Relaxed structures from a DFT study of SiH2OC(CF3)(CHC(CF3)(O)) adsorbed on Ir(211)

They can include metastable forms and reference structures, such as a clean host or a free molecule. Learned potentials proposed many of the starting structures, and made any amorphous part.

A slab (C5F6H3Ir120O2Si), relaxed in rev-vdW-DF2 with the first 60 atoms held:
137
Lattice="13.643 0 0 -2.7286 13.3674 0 0 0 25" pbc="T T F"
Ir 6.822 0 6
Ir -0.273 1.337 6
Ir 6.276 2.674 6
Ir -0.819 4.01 6
Ir 5.73 5.347 6
Ir -1.364 6.684 6
Ir 5.184 8.02 6
Ir -1.91 9.357 6
Ir 4.639 10.694 6
Ir -2.456 12.031 6
Ir 2.183 0.446 6.788
Ir 8.732 1.782 6.788
Ir 1.637 3.119 6.788
Ir 8.186 4.456 6.788
Ir 1.091 5.792 6.788
Ir 7.64 7.129 6.788
Ir 0.546 8.466 6.788
Ir 7.094 9.803 6.788
Ir 0 11.139 6.788
Ir 6.549 12.476 6.788
Ir 11.187 0.891 7.575
Ir 4.093 2.228 7.575
Ir 10.642 3.565 7.575
Ir 3.547 4.901 7.575
Ir 10.096 6.238 7.575
Ir 3.002 7.575 7.575
Ir 9.55 8.912 7.575
Ir 2.456 10.248 7.575
Ir 9.004 11.585 7.575
Ir 1.91 12.922 7.575
Ir 0 0 8.363
Ir 6.549 1.337 8.363
Ir -0.546 2.674 8.363
Ir 6.003 4.01 8.363
Ir -1.091 5.347 8.363
Ir 5.457 6.684 8.363
Ir -1.637 8.02 8.363
Ir 4.912 9.357 8.363
Ir -2.183 10.694 8.363
Ir 4.366 12.031 8.363
Ir 9.004 0.446 9.151
Ir 1.91 1.782 9.151
Ir 8.459 3.119 9.151
Ir 1.364 4.456 9.151
Ir 7.913 5.792 9.151
Ir 0.819 7.129 9.151
Ir 7.367 8.466 9.151
Ir 0.273 9.803 9.151
Ir 6.822 11.139 9.151
Ir -0.273 12.476 9.151
Ir 4.366 0.891 9.938
Ir 10.914 2.228 9.938
Ir 3.82 3.565 9.938
Ir 10.369 4.901 9.938
Ir 3.274 6.238 9.938
Ir 9.823 7.575 9.938
Ir 2.729 8.912 9.938
Ir 9.277 10.248 9.938
Ir 2.183 11.585 9.938
Ir 8.732 12.922 9.938
Ir 13.343 1.331 10.717
Ir 6.251 2.673 10.722
Ir 12.797 4.004 10.718
Ir 5.712 5.343 10.721
Ir 12.254 6.681 10.72
Ir 5.161 8.012 10.72
Ir 11.702 9.351 10.722
Ir 4.614 10.69 10.717
Ir 11.159 12.026 10.719
Ir 4.07 13.362 10.718
Ir 6.514 12.469 11.447
Ir 2.144 0.437 11.454
Ir 8.697 1.788 11.459
Ir 1.6 3.111 11.454
Ir 8.155 4.45 11.467
Ir 1.058 5.785 11.454
Ir 7.615 7.123 11.463
Ir 0.51 8.459 11.455
Ir 7.063 9.785 11.457
Ir -0.04 11.131 11.454
Ir 11.188 0.904 12.259
Ir 4.095 2.228 12.258
Ir 10.641 3.598 12.298
Ir 3.553 4.903 12.261
Ir 10.088 6.23 12.325
Ir 3.006 7.575 12.262
Ir 9.558 8.883 12.296
Ir 2.459 10.249 12.261
Ir 9.01 11.566 12.263
Ir 1.914 12.924 12.259
Ir 13.635 -0.001 13.141
Ir 6.534 1.328 13.137
Ir -0.545 2.678 13.136
Ir 5.992 4.003 13.149
Ir -1.083 5.354 13.116
Ir 5.448 6.689 13.121
Ir -1.632 8.021 13.131
Ir 4.897 9.361 13.138
Ir -2.181 10.689 13.136
Ir 4.353 12.027 13.142
Ir 8.971 0.431 13.772
Ir 1.887 1.777 13.78
Ir 8.425 3.084 13.774
Ir 1.351 4.451 13.778
Ir 7.855 5.784 13.848
Ir 0.81 7.125 13.778
Ir 7.32 8.484 13.774
Ir 0.256 9.801 13.781
Ir 6.786 11.139 13.77
Ir -0.295 12.472 13.779
Ir 4.261 0.87 14.502
Ir 10.819 2.153 14.496
Ir 3.718 3.54 14.503
Ir 3.178 6.217 14.51
Ir 2.629 8.894 14.505
Ir 9.174 10.275 14.496
Ir 2.079 11.566 14.503
Ir 8.621 12.901 14.493
Ir 10.367 4.857 14.572
Ir 9.733 7.61 14.615
Si 7.174 5.659 16.123
H 5.779 6.163 16.362
C 10.918 5.636 16.498
C 10.542 7.062 16.547
O 9.994 4.683 16.579
H 7.282 4.302 16.733
F -0.403 6.179 16.732
C 9.173 7.503 16.726
F 12.706 4.055 16.769
H 11.338 7.765 16.809
C 12.286 5.289 17.098
O 8.146 6.681 17.067
F 9.927 9.756 17.175
F 7.774 9.361 17.284
C 8.988 8.813 17.499
F 12.19 5.341 18.453
F 9.107 8.59 18.825

A slab (C5F6H3Ir120O2Si), relaxed in rev-vdW-DF2 with the first 60 atoms held:
137
Lattice="13.643 0 0 -2.7286 13.3674 0 0 0 25" pbc="T T F"
Ir 6.822 0 6
Ir -0.273 1.337 6
Ir 6.276 2.674 6
Ir -0.819 4.01 6
Ir 5.73 5.347 6
Ir -1.364 6.684 6
Ir 5.184 8.02 6
Ir -1.91 9.357 6
Ir 4.639 10.694 6
Ir -2.456 12.031 6
Ir 2.183 0.446 6.788
Ir 8.732 1.782 6.788
Ir 1.637 3.119 6.788
Ir 8.186 4.456 6.788
Ir 1.091 5.792 6.788
Ir 7.64 7.129 6.788
Ir 0.546 8.466 6.788
Ir 7.094 9.803 6.788
Ir 0 11.139 6.788
Ir 6.549 12.476 6.788
Ir 11.187 0.891 7.575
Ir 4.093 2.228 7.575
Ir 10.642 3.565 7.575
Ir 3.547 4.901 7.575
Ir 10.096 6.238 7.575
Ir 3.002 7.575 7.575
Ir 9.55 8.912 7.575
Ir 2.456 10.248 7.575
Ir 9.004 11.585 7.575
Ir 1.91 12.922 7.575
Ir 0 0 8.363
Ir 6.549 1.337 8.363
Ir -0.546 2.674 8.363
Ir 6.003 4.01 8.363
Ir -1.091 5.347 8.363
Ir 5.457 6.684 8.363
Ir -1.637 8.02 8.363
Ir 4.912 9.357 8.363
Ir -2.183 10.694 8.363
Ir 4.366 12.031 8.363
Ir 9.004 0.446 9.151
Ir 1.91 1.782 9.151
Ir 8.459 3.119 9.151
Ir 1.364 4.456 9.151
Ir 7.913 5.792 9.151
Ir 0.819 7.129 9.151
Ir 7.367 8.466 9.151
Ir 0.273 9.803 9.151
Ir 6.822 11.139 9.151
Ir -0.273 12.476 9.151
Ir 4.366 0.891 9.938
Ir 10.914 2.228 9.938
Ir 3.82 3.565 9.938
Ir 10.369 4.901 9.938
Ir 3.274 6.238 9.938
Ir 9.823 7.575 9.938
Ir 2.729 8.912 9.938
Ir 9.277 10.248 9.938
Ir 2.183 11.585 9.938
Ir 8.732 12.922 9.938
Ir 13.344 1.331 10.719
Ir 6.25 2.673 10.723
Ir 12.795 4.002 10.716
Ir 5.711 5.344 10.723
Ir 12.257 6.682 10.716
Ir 5.161 8.012 10.722
Ir 11.703 9.351 10.726
Ir 4.614 10.689 10.718
Ir 11.158 12.027 10.719
Ir 4.069 13.363 10.719
Ir 6.513 12.469 11.449
Ir 2.145 0.438 11.455
Ir 8.696 1.785 11.456
Ir 1.601 3.112 11.455
Ir 8.152 4.451 11.46
Ir 1.051 5.784 11.457
Ir 7.611 7.121 11.467
Ir 0.514 8.461 11.454
Ir 7.063 9.786 11.457
Ir -0.04 11.132 11.454
Ir 11.191 0.898 12.255
Ir 4.096 2.229 12.26
Ir 10.636 3.594 12.288
Ir 3.551 4.904 12.261
Ir 10.092 6.242 12.301
Ir 3.004 7.575 12.261
Ir 9.553 8.883 12.299
Ir 2.459 10.249 12.261
Ir 9.01 11.566 12.269
Ir 1.915 12.925 12.26
Ir 13.636 -0.001 13.141
Ir 6.541 1.337 13.145
Ir -0.546 2.675 13.139
Ir 5.987 4.005 13.144
Ir -1.093 5.35 13.115
Ir 5.45 6.687 13.133
Ir -1.635 8.018 13.125
Ir 4.895 9.362 13.139
Ir -2.18 10.693 13.139
Ir 4.354 12.031 13.143
Ir 8.974 0.439 13.772
Ir 1.887 1.779 13.781
Ir 8.433 3.097 13.776
Ir 1.346 4.453 13.782
Ir 0.806 7.125 13.781
Ir 7.318 8.487 13.772
Ir 0.255 9.799 13.78
Ir 6.787 11.139 13.772
Ir -0.292 12.473 13.78
Ir 7.88 5.772 13.85
Ir 4.262 0.871 14.502
Ir 10.814 2.171 14.494
Ir 3.716 3.543 14.503
Ir 3.175 6.217 14.508
Ir 2.626 8.893 14.505
Ir 9.175 10.281 14.499
Ir 2.079 11.565 14.503
Ir 8.619 12.909 14.493
Ir 10.335 4.837 14.553
Ir 9.747 7.609 14.618
Si 7.343 5.474 16.139
O 11.19 5.171 16.394
H 6.027 6.073 16.53
C 10.64 7.508 16.591
H 7.407 4.084 16.679
C 9.169 7.424 16.651
C 11.449 6.34 16.796
H 11.093 8.45 16.911
O 8.567 6.256 17.044
F 7.183 8.682 17.079
F 9.068 9.81 17.093
F -0.252 7.625 17.302
C 8.493 8.589 17.38
F -0.079 5.45 17.459
C -0.909 6.486 17.633
F 8.597 8.438 18.716
F -1.229 6.564 18.948

A slab (C5F6H3Ir120O2Si), relaxed in rev-vdW-DF2 with the first 60 atoms held:
137
Lattice="13.643 0 0 -2.7286 13.3674 0 0 0 25" pbc="T T F"
Ir 6.822 0 6
Ir -0.273 1.337 6
Ir 6.276 2.674 6
Ir -0.819 4.01 6
Ir 5.73 5.347 6
Ir -1.364 6.684 6
Ir 5.184 8.02 6
Ir -1.91 9.357 6
Ir 4.639 10.694 6
Ir -2.456 12.031 6
Ir 2.183 0.446 6.788
Ir 8.732 1.782 6.788
Ir 1.637 3.119 6.788
Ir 8.186 4.456 6.788
Ir 1.091 5.792 6.788
Ir 7.64 7.129 6.788
Ir 0.546 8.466 6.788
Ir 7.094 9.803 6.788
Ir 0 11.139 6.788
Ir 6.549 12.476 6.788
Ir 11.187 0.891 7.575
Ir 4.093 2.228 7.575
Ir 10.642 3.565 7.575
Ir 3.547 4.901 7.575
Ir 10.096 6.238 7.575
Ir 3.002 7.575 7.575
Ir 9.55 8.912 7.575
Ir 2.456 10.248 7.575
Ir 9.004 11.585 7.575
Ir 1.91 12.922 7.575
Ir 0 0 8.363
Ir 6.549 1.337 8.363
Ir -0.546 2.674 8.363
Ir 6.003 4.01 8.363
Ir -1.091 5.347 8.363
Ir 5.457 6.684 8.363
Ir -1.637 8.02 8.363
Ir 4.912 9.357 8.363
Ir -2.183 10.694 8.363
Ir 4.366 12.031 8.363
Ir 9.004 0.446 9.151
Ir 1.91 1.782 9.151
Ir 8.459 3.119 9.151
Ir 1.364 4.456 9.151
Ir 7.913 5.792 9.151
Ir 0.819 7.129 9.151
Ir 7.367 8.466 9.151
Ir 0.273 9.803 9.151
Ir 6.822 11.139 9.151
Ir -0.273 12.476 9.151
Ir 4.366 0.891 9.938
Ir 10.914 2.228 9.938
Ir 3.82 3.565 9.938
Ir 10.369 4.901 9.938
Ir 3.274 6.238 9.938
Ir 9.823 7.575 9.938
Ir 2.729 8.912 9.938
Ir 9.277 10.248 9.938
Ir 2.183 11.585 9.938
Ir 8.732 12.922 9.938
Ir 13.349 1.335 10.716
Ir 6.255 2.663 10.723
Ir 12.796 4.003 10.719
Ir 5.706 5.34 10.716
Ir 12.251 6.679 10.719
Ir 5.164 8.019 10.716
Ir 11.705 9.352 10.723
Ir 4.616 10.693 10.723
Ir 11.164 12.027 10.721
Ir 4.076 13.36 10.72
Ir 7.609 7.13 11.449
Ir 2.146 0.438 11.457
Ir 8.701 1.77 11.458
Ir 1.597 3.111 11.457
Ir 8.154 4.442 11.452
Ir 1.052 5.784 11.455
Ir 0.508 8.458 11.455
Ir 7.059 9.822 11.489
Ir -0.031 11.133 11.453
Ir 6.521 12.458 11.513
Ir 11.189 0.865 12.296
Ir 4.097 2.229 12.26
Ir 10.648 3.543 12.266
Ir 3.55 4.901 12.258
Ir 10.099 6.251 12.26
Ir 3.007 7.575 12.26
Ir 9.551 8.943 12.287
Ir 2.459 10.248 12.264
Ir 9.015 11.595 12.269
Ir 1.914 12.924 12.265
Ir 6.533 1.34 13.141
Ir 13.096 2.668 13.136
Ir 5.992 4.01 13.142
Ir 12.546 5.347 13.14
Ir 5.444 6.672 13.134
Ir 12.001 8.026 13.143
Ir 4.896 9.343 13.127
Ir -2.178 10.703 13.127
Ir 4.345 12.027 13.114
Ir -2.724 13.365 13.13
Ir 1.895 1.781 13.782
Ir 8.429 3.125 13.771
Ir 1.343 4.453 13.78
Ir 7.886 5.778 13.773
Ir 0.796 7.125 13.78
Ir 7.341 8.414 13.759
Ir 0.258 9.801 13.783
Ir 6.791 11.111 13.834
Ir -0.284 12.473 13.784
Ir 8.956 0.461 13.864
Ir 4.265 0.873 14.507
Ir 10.829 2.277 14.509
Ir 3.717 3.546 14.504
Ir 10.268 4.895 14.495
Ir 3.169 6.217 14.502
Ir 9.724 7.527 14.5
Ir 2.628 8.889 14.505
Ir 2.084 11.564 14.512
Ir 9.181 10.184 14.565
Ir 8.694 12.991 14.577
O 6.684 10.776 15.865
Si 8.406 0.26 16.177
C 7.954 10.523 16.282
C 8.876 11.673 16.435
H 4.668 12.567 16.473
C 8.346 13.047 16.63
H 7.929 1.545 16.778
H 9.861 11.477 16.871
F 7.324 8.348 17.049
F 13.302 0.472 17.052
O 7.065 13.235 17.078
F 11.656 1.916 17.223
C 12.007 0.607 17.416
C 7.981 9.475 17.396
F 9.253 9.134 17.729
F 7.388 9.964 18.511
F 11.93 0.377 18.744

A slab (C5F6H3Ir120O2Si), relaxed in rev-vdW-DF2 with the first 60 atoms held:
137
Lattice="13.643 0 0 -2.7286 13.3674 0 0 0 25" pbc="T T F"
Ir 6.822 0 6
Ir -0.273 1.337 6
Ir 6.276 2.674 6
Ir -0.819 4.01 6
Ir 5.73 5.347 6
Ir -1.364 6.684 6
Ir 5.184 8.02 6
Ir -1.91 9.357 6
Ir 4.639 10.694 6
Ir -2.456 12.031 6
Ir 2.183 0.446 6.788
Ir 8.732 1.782 6.788
Ir 1.637 3.119 6.788
Ir 8.186 4.456 6.788
Ir 1.091 5.792 6.788
Ir 7.64 7.129 6.788
Ir 0.546 8.466 6.788
Ir 7.094 9.803 6.788
Ir 0 11.139 6.788
Ir 6.549 12.476 6.788
Ir 11.187 0.891 7.575
Ir 4.093 2.228 7.575
Ir 10.642 3.565 7.575
Ir 3.547 4.901 7.575
Ir 10.096 6.238 7.575
Ir 3.002 7.575 7.575
Ir 9.55 8.912 7.575
Ir 2.456 10.248 7.575
Ir 9.004 11.585 7.575
Ir 1.91 12.922 7.575
Ir 0 0 8.363
Ir 6.549 1.337 8.363
Ir -0.546 2.674 8.363
Ir 6.003 4.01 8.363
Ir -1.091 5.347 8.363
Ir 5.457 6.684 8.363
Ir -1.637 8.02 8.363
Ir 4.912 9.357 8.363
Ir -2.183 10.694 8.363
Ir 4.366 12.031 8.363
Ir 9.004 0.446 9.151
Ir 1.91 1.782 9.151
Ir 8.459 3.119 9.151
Ir 1.364 4.456 9.151
Ir 7.913 5.792 9.151
Ir 0.819 7.129 9.151
Ir 7.367 8.466 9.151
Ir 0.273 9.803 9.151
Ir 6.822 11.139 9.151
Ir -0.273 12.476 9.151
Ir 4.366 0.891 9.938
Ir 10.914 2.228 9.938
Ir 3.82 3.565 9.938
Ir 10.369 4.901 9.938
Ir 3.274 6.238 9.938
Ir 9.823 7.575 9.938
Ir 2.729 8.912 9.938
Ir 9.277 10.248 9.938
Ir 2.183 11.585 9.938
Ir 8.732 12.922 9.938
Ir 13.344 1.331 10.719
Ir 6.25 2.673 10.723
Ir 12.795 4.002 10.716
Ir 5.711 5.344 10.723
Ir 12.257 6.682 10.716
Ir 5.161 8.012 10.722
Ir 11.703 9.351 10.726
Ir 4.614 10.689 10.718
Ir 11.158 12.027 10.719
Ir 4.069 13.363 10.719
Ir 6.513 12.469 11.449
Ir 2.145 0.438 11.454
Ir 8.696 1.785 11.456
Ir 1.601 3.112 11.455
Ir 8.152 4.451 11.46
Ir 1.051 5.784 11.457
Ir 7.611 7.121 11.467
Ir 0.514 8.461 11.454
Ir 7.063 9.786 11.457
Ir -0.04 11.132 11.454
Ir 11.191 0.898 12.255
Ir 4.096 2.229 12.26
Ir 10.636 3.594 12.288
Ir 3.551 4.904 12.261
Ir 10.092 6.242 12.301
Ir 3.004 7.575 12.261
Ir 9.553 8.883 12.299
Ir 2.459 10.249 12.261
Ir 9.01 11.566 12.269
Ir 1.915 12.925 12.26
Ir 13.636 -0.001 13.141
Ir 6.541 1.337 13.145
Ir -0.547 2.675 13.139
Ir 5.987 4.005 13.144
Ir -1.093 5.35 13.115
Ir 5.45 6.687 13.133
Ir -1.635 8.018 13.125
Ir 4.895 9.362 13.139
Ir -2.18 10.693 13.139
Ir 4.354 12.031 13.143
Ir 8.974 0.439 13.772
Ir 1.887 1.779 13.78
Ir 8.433 3.097 13.776
Ir 1.346 4.453 13.782
Ir 0.806 7.125 13.782
Ir 7.318 8.487 13.772
Ir 0.255 9.799 13.779
Ir 6.787 11.139 13.772
Ir -0.292 12.473 13.78
Ir 7.88 5.772 13.85
Ir 4.262 0.871 14.502
Ir 10.814 2.171 14.494
Ir 3.716 3.543 14.503
Ir 3.175 6.217 14.508
Ir 2.626 8.893 14.505
Ir 9.175 10.281 14.499
Ir 2.079 11.565 14.503
Ir 8.619 12.909 14.493
Ir 10.335 4.837 14.554
Ir 9.747 7.609 14.618
Si 7.341 5.476 16.138
O 11.189 5.169 16.395
H 6.024 6.077 16.528
C 10.639 7.507 16.59
H 7.402 4.086 16.679
C 9.167 7.424 16.651
C 11.446 6.338 16.799
H 11.092 8.448 16.913
O 8.565 6.256 17.044
F 7.182 8.683 17.079
F 9.068 9.809 17.094
F -0.231 7.597 17.265
C 8.492 8.589 17.381
F -0.107 5.428 17.514
C -0.914 6.487 17.639
F 8.596 8.437 18.716
F -1.24 6.629 18.948

A slab (C5F6H3Ir120O2Si), relaxed in rev-vdW-DF2 with the first 60 atoms held:
137
Lattice="13.643 0 0 -2.7286 13.3674 0 0 0 25" pbc="T T F"
Ir 6.822 0 6
Ir -0.273 1.337 6
Ir 6.276 2.674 6
Ir -0.819 4.01 6
Ir 5.73 5.347 6
Ir -1.364 6.684 6
Ir 5.184 8.02 6
Ir -1.91 9.357 6
Ir 4.639 10.694 6
Ir -2.456 12.031 6
Ir 2.183 0.446 6.788
Ir 8.732 1.782 6.788
Ir 1.637 3.119 6.788
Ir 8.186 4.456 6.788
Ir 1.091 5.792 6.788
Ir 7.64 7.129 6.788
Ir 0.546 8.466 6.788
Ir 7.094 9.803 6.788
Ir 0 11.139 6.788
Ir 6.549 12.476 6.788
Ir 11.187 0.891 7.575
Ir 4.093 2.228 7.575
Ir 10.642 3.565 7.575
Ir 3.547 4.901 7.575
Ir 10.096 6.238 7.575
Ir 3.002 7.575 7.575
Ir 9.55 8.912 7.575
Ir 2.456 10.248 7.575
Ir 9.004 11.585 7.575
Ir 1.91 12.922 7.575
Ir 0 0 8.363
Ir 6.549 1.337 8.363
Ir -0.546 2.674 8.363
Ir 6.003 4.01 8.363
Ir -1.091 5.347 8.363
Ir 5.457 6.684 8.363
Ir -1.637 8.02 8.363
Ir 4.912 9.357 8.363
Ir -2.183 10.694 8.363
Ir 4.366 12.031 8.363
Ir 9.004 0.446 9.151
Ir 1.91 1.782 9.151
Ir 8.459 3.119 9.151
Ir 1.364 4.456 9.151
Ir 7.913 5.792 9.151
Ir 0.819 7.129 9.151
Ir 7.367 8.466 9.151
Ir 0.273 9.803 9.151
Ir 6.822 11.139 9.151
Ir -0.273 12.476 9.151
Ir 4.366 0.891 9.938
Ir 10.914 2.228 9.938
Ir 3.82 3.565 9.938
Ir 10.369 4.901 9.938
Ir 3.274 6.238 9.938
Ir 9.823 7.575 9.938
Ir 2.729 8.912 9.938
Ir 9.277 10.248 9.938
Ir 2.183 11.585 9.938
Ir 8.732 12.922 9.938
Ir 13.341 1.329 10.718
Ir 6.253 2.667 10.716
Ir 12.793 4 10.723
Ir 5.706 5.344 10.712
Ir 12.256 6.681 10.712
Ir 5.159 8.017 10.719
Ir 11.71 9.357 10.717
Ir 4.621 10.688 10.731
Ir 11.165 12.028 10.722
Ir 4.073 13.364 10.719
Ir 8.156 4.449 11.442
Ir 0.52 8.462 11.448
Ir 2.143 0.436 11.457
Ir 8.705 1.781 11.457
Ir 1.598 3.108 11.455
Ir 1.048 5.786 11.463
Ir 7.601 7.142 11.464
Ir 7.061 9.805 11.475
Ir -0.039 11.133 11.461
Ir 6.518 12.458 11.473
Ir 11.187 0.889 12.261
Ir 4.096 2.227 12.258
Ir 10.644 3.608 12.304
Ir 3.546 4.897 12.258
Ir 10.099 6.238 12.25
Ir 3.01 7.581 12.27
Ir 9.56 8.926 12.27
Ir 2.459 10.251 12.271
Ir 9.008 11.558 12.301
Ir 1.915 12.924 12.263
Ir 6.549 1.351 13.146
Ir -0.547 2.675 13.14
Ir 5.988 3.995 13.139
Ir 12.544 5.345 13.136
Ir 5.449 6.651 13.126
Ir -1.616 8.026 13.098
Ir 11.445 10.691 13.136
Ir 4.337 12.063 13.12
Ir 4.874 9.339 13.223
Ir 10.907 13.359 13.154
Ir 7.863 5.742 13.742
Ir 8.969 0.485 13.775
Ir 1.889 1.778 13.779
Ir 8.46 3.139 13.789
Ir 1.345 4.451 13.782
Ir 0.801 7.129 13.783
Ir 7.348 8.414 13.755
Ir 0.254 9.794 13.784
Ir -0.299 12.473 13.783
Ir 6.806 11.246 13.954
Ir 4.261 0.873 14.503
Ir 10.838 2.205 14.506
Ir 3.713 3.541 14.502
Ir 3.174 6.209 14.506
Ir 9.767 7.537 14.464
Ir 2.594 8.883 14.531
Ir 2.067 11.571 14.51
Ir 8.697 12.986 14.521
Ir 10.278 4.905 14.627
Ir 9.168 10.155 14.627
Si 5.655 9.79 15.405
H 6.631 11.671 15.503
O 6.928 8.737 15.982
C 8.346 9.068 16.343
C 10.297 7.106 16.45
C 8.941 7.658 16.407
O 10.407 5.734 16.486
H 8.173 6.901 16.609
H 4.872 10.141 16.618
F -0.984 7.174 16.73
F 11.611 9.089 16.776
C 11.509 7.779 17.094
F 7.508 10.911 17.635
C 8.288 9.796 17.69
F 9.511 10.172 18.098
F 11.413 7.691 18.445
F 7.755 8.998 18.652

A slab (C5F6H3Ir120O2Si), relaxed in rev-vdW-DF2 with the first 60 atoms held:
137
Lattice="13.643 0 0 -2.7286 13.3674 0 0 0 25" pbc="T T F"
Ir 6.822 0 6
Ir -0.273 1.337 6
Ir 6.276 2.674 6
Ir -0.819 4.01 6
Ir 5.73 5.347 6
Ir -1.364 6.684 6
Ir 5.184 8.02 6
Ir -1.91 9.357 6
Ir 4.639 10.694 6
Ir -2.456 12.031 6
Ir 2.183 0.446 6.788
Ir 8.732 1.782 6.788
Ir 1.637 3.119 6.788
Ir 8.186 4.456 6.788
Ir 1.091 5.792 6.788
Ir 7.64 7.129 6.788
Ir 0.546 8.466 6.788
Ir 7.094 9.803 6.788
Ir 0 11.139 6.788
Ir 6.549 12.476 6.788
Ir 11.187 0.891 7.575
Ir 4.093 2.228 7.575
Ir 10.642 3.565 7.575
Ir 3.547 4.901 7.575
Ir 10.096 6.238 7.575
Ir 3.002 7.575 7.575
Ir 9.55 8.912 7.575
Ir 2.456 10.248 7.575
Ir 9.004 11.585 7.575
Ir 1.91 12.922 7.575
Ir 0 0 8.363
Ir 6.549 1.337 8.363
Ir -0.546 2.674 8.363
Ir 6.003 4.01 8.363
Ir -1.091 5.347 8.363
Ir 5.457 6.684 8.363
Ir -1.637 8.02 8.363
Ir 4.912 9.357 8.363
Ir -2.183 10.694 8.363
Ir 4.366 12.031 8.363
Ir 9.004 0.446 9.151
Ir 1.91 1.782 9.151
Ir 8.459 3.119 9.151
Ir 1.364 4.456 9.151
Ir 7.913 5.792 9.151
Ir 0.819 7.129 9.151
Ir 7.367 8.466 9.151
Ir 0.273 9.803 9.151
Ir 6.822 11.139 9.151
Ir -0.273 12.476 9.151
Ir 4.366 0.891 9.938
Ir 10.914 2.228 9.938
Ir 3.82 3.565 9.938
Ir 10.369 4.901 9.938
Ir 3.274 6.238 9.938
Ir 9.823 7.575 9.938
Ir 2.729 8.912 9.938
Ir 9.277 10.248 9.938
Ir 2.183 11.585 9.938
Ir 8.732 12.922 9.938
Ir 13.343 1.33 10.716
Ir 6.253 2.673 10.721
Ir 12.796 4.005 10.717
Ir 5.712 5.346 10.726
Ir 12.253 6.682 10.722
Ir 5.165 8.012 10.722
Ir 11.708 9.352 10.716
Ir 4.618 10.684 10.721
Ir 11.159 12.024 10.717
Ir 4.072 13.359 10.717
Ir 6.515 12.461 11.45
Ir 2.144 0.436 11.454
Ir 8.699 1.786 11.456
Ir 1.599 3.11 11.453
Ir 8.155 4.459 11.47
Ir 1.056 5.784 11.454
Ir 7.611 7.122 11.493
Ir 0.51 8.459 11.455
Ir 7.063 9.79 11.455
Ir -0.039 11.131 11.455
Ir 11.187 0.901 12.256
Ir 4.097 2.228 12.261
Ir 10.638 3.596 12.296
Ir 3.548 4.9 12.261
Ir 10.078 6.231 12.324
Ir 3.005 7.574 12.262
Ir 9.547 8.882 12.29
Ir 2.462 10.246 12.261
Ir 9.01 11.561 12.263
Ir 1.915 12.922 12.259
Ir 6.534 1.317 13.136
Ir 13.095 2.675 13.136
Ir 5.987 3.986 13.125
Ir -1.087 5.349 13.119
Ir 5.423 6.677 13.112
Ir -1.619 8.027 13.124
Ir 4.899 9.359 13.136
Ir -2.182 10.691 13.132
Ir 4.354 12.025 13.144
Ir 10.908 13.365 13.139
Ir 8.974 0.428 13.769
Ir 1.886 1.776 13.778
Ir 8.429 3.067 13.768
Ir 1.344 4.448 13.778
Ir 0.805 7.124 13.778
Ir 0.26 9.801 13.78
Ir 6.79 11.125 13.771
Ir -0.294 12.472 13.778
Ir 7.85 5.743 13.936
Ir 7.322 8.481 13.87
Ir 4.26 0.868 14.502
Ir 10.825 2.151 14.496
Ir 3.71 3.539 14.505
Ir 3.164 6.21 14.51
Ir 2.628 8.889 14.508
Ir 9.183 10.297 14.504
Ir 2.08 11.566 14.505
Ir 8.625 12.907 14.489
Ir 10.345 4.846 14.572
Ir 9.884 7.671 14.61
H 7.422 5.093 15.356
Si 7.147 7.121 15.782
C 10.865 5.528 16.523
C 10.74 6.996 16.506
O 9.798 4.744 16.557
H 5.912 6.82 16.555
H 11.675 7.534 16.688
C 9.531 7.769 16.7
F -0.397 5.643 16.796
F 12.316 3.668 16.975
O 8.287 7.239 17.026
F 8.757 9.997 17.145
C 12.132 4.984 17.197
F 10.918 9.657 17.252
C 9.721 9.074 17.475
F 12.024 5.159 18.541
F 9.606 8.857 18.799
